Relaxed structures: In0.375Ga0.625As/AlAs0.625P0.375 on In0.125Ga0.875As(001)

Each layer is strained to the substrate's lattice, and an alloy is one quasirandom cell.

Bulk AlAs0.625P0.375, strained in its (001) plane (AlAs0.625P0.375), relaxed in r2SCAN+rVV10:
{"group": "Pm", "cell": {"a": 8.068, "b": 8.068, "c": 10.937, "beta": 90.0}, "sites": [["Al", "1a", 0.5005, 0, 0.5712], ["Al", "1a", 0.506, 0, 0.0598], ["Al", "1a", 0.9937, 0, 0.058], ["Al", "1a", 0.9997, 0, 0.5648], ["Al", "1b", 0.5004, 0.5, 0.0558], ["Al", "1b", 0.506, 0.5, 0.5671], ["Al", "1b", 0.994, 0.5, 0.5607], ["Al", "1b", 0.9997, 0.5, 0.0539], ["Al", "2c", 0.2507, 0.2503, 0.3115], ["Al", "2c", 0.2558, 0.256, 0.8115], ["Al", "2c", 0.7444, 0.2504, 0.8155], ["Al", "2c", 0.7492, 0.2561, 0.3157], ["As", "1a", 0.2516, 0, 0.9352], ["As", "1a", 0.2521, 0, 0.4398], ["As", "1a", 0.748, 0, 0.4395], ["As", "1b", 0.2519, 0.5, 0.4401], ["As", "2c", 0.5018, 0.2519, 0.1853], ["As", "2c", 0.998, 0.2519, 0.1851], ["As", "2c", 0.9983, 0.2519, 0.6902], ["P", "1a", 0.7481, 0, 0.9349], ["P", "1b", 0.2518, 0.5, 0.9353], ["P", "1b", 0.748, 0.5, 0.4399], ["P", "1b", 0.7482, 0.5, 0.9351], ["P", "2c", 0.5019, 0.2518, 0.6896]]}

A superlattice of the two layers (24 Al, 41 As, 15 Ga, 9 In and 7 P atoms), relaxed in r2SCAN:
96
Lattice="8.0681 0 0 0 8.0681 0 0 0 34.1791" pbc="T T T"
Ga 0 4.084 0.706
Ga 4.034 4.105 0.677
Ga 4.034 7.983 0.699
In 0 8.033 0.775
As 2.027 4.129 2.092
As 6.041 4.129 2.092
As 2.145 7.962 2.226
As 5.923 7.962 2.226
In 2.072 2.054 3.657
In 5.996 2.054 3.657
Ga 2.057 6.002 3.663
Ga 6.011 6.002 3.663
As 0 6.04 5.011
As 4.034 5.939 5.141
As 0 2.005 5.18
As 4.034 2.121 5.33
In 0 4.068 6.717
Ga 4.034 4.076 6.737
In 0 8.014 6.722
In 4.034 8.02 6.733
As 2.118 4.054 8.239
As 5.951 4.054 8.239
As 2.016 8.061 8.358
As 6.052 8.061 8.358
Ga 2.054 2.061 9.69
Ga 6.015 2.061 9.69
Ga 2.053 6.02 9.686
Ga 6.015 6.02 9.686
As 0 2.142 11.045
As 0 5.948 11.002
As 4.034 6.049 11.125
As 4.034 2.024 11.168
Ga 0 4.078 12.537
In 0 8.054 12.504
Ga 4.034 4.066 12.558
Ga 4.034 8.04 12.553
As 2.012 4.123 13.951
As 6.056 4.123 13.951
As 2.098 7.987 14.021
As 5.97 7.987 14.021
In 2.026 2.038 15.503
In 6.042 2.038 15.503
Ga 2.032 6.039 15.476
Ga 6.036 6.039 15.476
As 4.034 6.034 16.921
As 0 6.052 16.891
As 0 2.014 17.11
As 4.034 2.026 17.121
Al 0 4.086 18.385
Al 4.034 4.075 18.406
Al 0 8.014 18.396
Al 4.034 8.022 18.39
As 2.015 4.07 19.791
As 6.053 4.07 19.791
As 2.022 8.029 19.802
As 6.046 8.029 19.802
Al 2.017 2.024 21.155
Al 6.051 2.024 21.155
Al 2.055 6.04 21.239
Al 6.013 6.04 21.239
As 0 2.034 22.562
As 4.034 2.032 22.559
As 0 6.032 22.594
P 4.034 6.03 22.578
Al 0 0.003 23.937
Al 4.034 8.021 23.887
Al 0 4.029 24.008
Al 4.034 4.076 23.959
P 2.032 4.045 25.297
P 6.036 4.045 25.297
As 2.032 8.055 25.3
As 6.037 8.055 25.3
Al 2.064 2.061 26.624
Al 6.004 2.061 26.624
Al 2.019 6.005 26.667
Al 6.049 6.005 26.667
As 0 2.03 27.975
P 4.034 2.026 27.962
P 0 6.032 27.979
P 4.034 6.04 27.968
Al 4.034 0.002 29.265
Al 4.034 4.03 29.266
Al 0 4.076 29.344
Al 0 8.02 29.314
As 2.052 4.036 30.694
As 6.016 4.036 30.694
As 2.034 8.063 30.698
As 6.034 8.063 30.698
Al 2.034 2.023 32.095
Al 6.034 2.023 32.095
Al 2.087 6.042 32.096
Al 5.981 6.042 32.096
As 0 5.982 33.374
As 4.034 2.004 33.53
As 0 2.096 33.46
P 4.034 6.052 33.47
